Relaxed structures from a DFT study of the aqueous cleavage of the Nb-O bond of NbO(OH)2-ONbO(OH)2 (a cluster model of Nb2O5) by F⁻; 3 further explicit waters

They can include metastable forms and fragments. Learned potentials proposed many of the starting structures.

The reactants' complex (1 F, 10 H, 2 Nb and 10 O atoms, charge -1, singlet), relaxed in B3LYP-D4 in a continuum of water:
23
pbc="F F F"
O 0.365 2.635 -0.9
Nb -0.702 1.311 -1.276
O -2.572 1.573 -0.779
O -1.063 1.556 -3.164
O 0.259 -0.38 -1.516
Nb 0.996 -1.964 -0.778
O 1.831 -2.854 -2.022
O 2.273 -1.514 0.544
O -0.421 -3.048 -0.007
F 1.616 0.37 2.042
O -2.105 -1.45 1.468
O -0.638 0.738 0.898
O 2.634 2.495 0.802
H -2.819 1.866 0.111
H -0.7 2.283 -3.694
H 2.041 -0.762 1.205
H -0.655 -3.944 -0.296
H -2.06 -1.698 2.404
H -1.563 -2.126 0.996
H -1.2 -0.045 1.147
H 0.254 0.603 1.347
H 2.317 1.708 1.309
H 1.911 2.646 0.161

The products' complex (1 F, 10 H, 2 Nb and 10 O atoms, charge -1, singlet), relaxed in B3LYP-D4 in a continuum of water:
23
pbc="F F F"
O 0.525 2.501 -0.681
Nb -1.061 1.677 -1.308
O -0.692 0.021 -1.724
O -1.742 2.666 -2.814
O -2.36 1.656 0.077
Nb 1.538 -0.446 1.641
O -0.192 -1.481 1.722
O 2.522 -0.771 3.048
O 2.257 -1.733 0.395
F 0.354 1.012 2.253
O -2.685 -0.556 1.501
O 2.332 1.068 0.551
O 1.151 -1.941 -2.092
H 0.679 -2.778 -2.216
H -1.848 2.286 -3.701
H 0.443 -1.258 -1.997
H 1.887 -1.849 -0.519
H 3.069 0.829 -0.03
H -3.012 -0.39 2.398
H 1.264 1.975 -0.229
H -2.526 0.836 0.637
H -0.145 -2.415 1.47
H -1.759 -0.911 1.62

An intermediate (1 F, 10 H, 2 Nb and 10 O atoms, charge -1, singlet), relaxed in B3LYP-D4 in a continuum of water:
23
pbc="F F F"
O 0.916 -2.06 -1.177
Nb -0.654 -2.138 -0.368
O -1.847 -3.375 -1.25
O -0.393 -2.675 1.449
O -1.363 -0.431 -0.364
Nb -1.275 1.493 0.375
O -2.188 1.31 1.85
O 0.537 1.057 1.08
O -0.991 3.45 0.45
F -2.716 1.795 -0.959
O 0.006 1.828 -1.719
O 0.795 -0.828 2.982
O 2.173 0.327 -1.125
H -1.598 -3.911 -2.02
H 0.095 -2.075 2.084
H 1.264 0.877 0.45
H -0.525 3.869 -0.289
H 0.854 1.319 -1.675
H -0.459 1.491 -2.5
H 0.729 -0.096 2.308
H 1.745 -0.959 3.121
H 3.065 0.333 -1.5
H 1.832 -0.602 -1.203

An intermediate (1 F, 10 H, 2 Nb and 10 O atoms, charge -1, singlet), relaxed in B3LYP-D4 in a continuum of water:
23
pbc="F F F"
O 0.67 2.573 -1.129
Nb -0.886 1.716 -1.177
O -0.821 0.515 -2.486
O -2.322 3.005 -1.447
O -1.015 0.674 0.546
Nb 0.568 -0.145 1.886
O 2.26 -0.624 2.735
O -0.507 -0.535 3.196
O 0.315 -1.767 0.793
F 0.841 1.784 2.153
O -2.409 -1.639 0.32
O 2.066 0.47 0.055
O 1.134 -1.296 -1.841
H 1.5 -1.804 -2.579
H -3.112 2.776 -1.962
H 0.433 -0.705 -2.217
H 0.613 -1.776 -0.143
H 1.963 -0.166 -0.689
H -2.941 -1.894 1.09
H 1.776 1.328 -0.333
H -1.704 -0.043 0.48
H 3.075 -0.492 2.226
H -1.497 -1.955 0.522

A reactant or product on its own (4 H, 2 Nb and 7 O atoms, singlet), relaxed in B3LYP-D4 in a continuum of water:
13
pbc="F F F"
O -0.742 1.54 -2.14
Nb -0.98 1.548 -0.426
O -2.856 1.483 -0.04
O -0.23 3.146 0.318
O -0.106 0.009 0.311
Nb 1.027 -1.538 0.325
O 2.045 -1.48 -1.072
O -0.034 -3.133 0.275
O 2.109 -1.538 1.907
H -3.551 1.402 -0.714
H 0.262 3.809 -0.194
H -0.025 -3.774 -0.455
H 3.079 -1.475 1.905
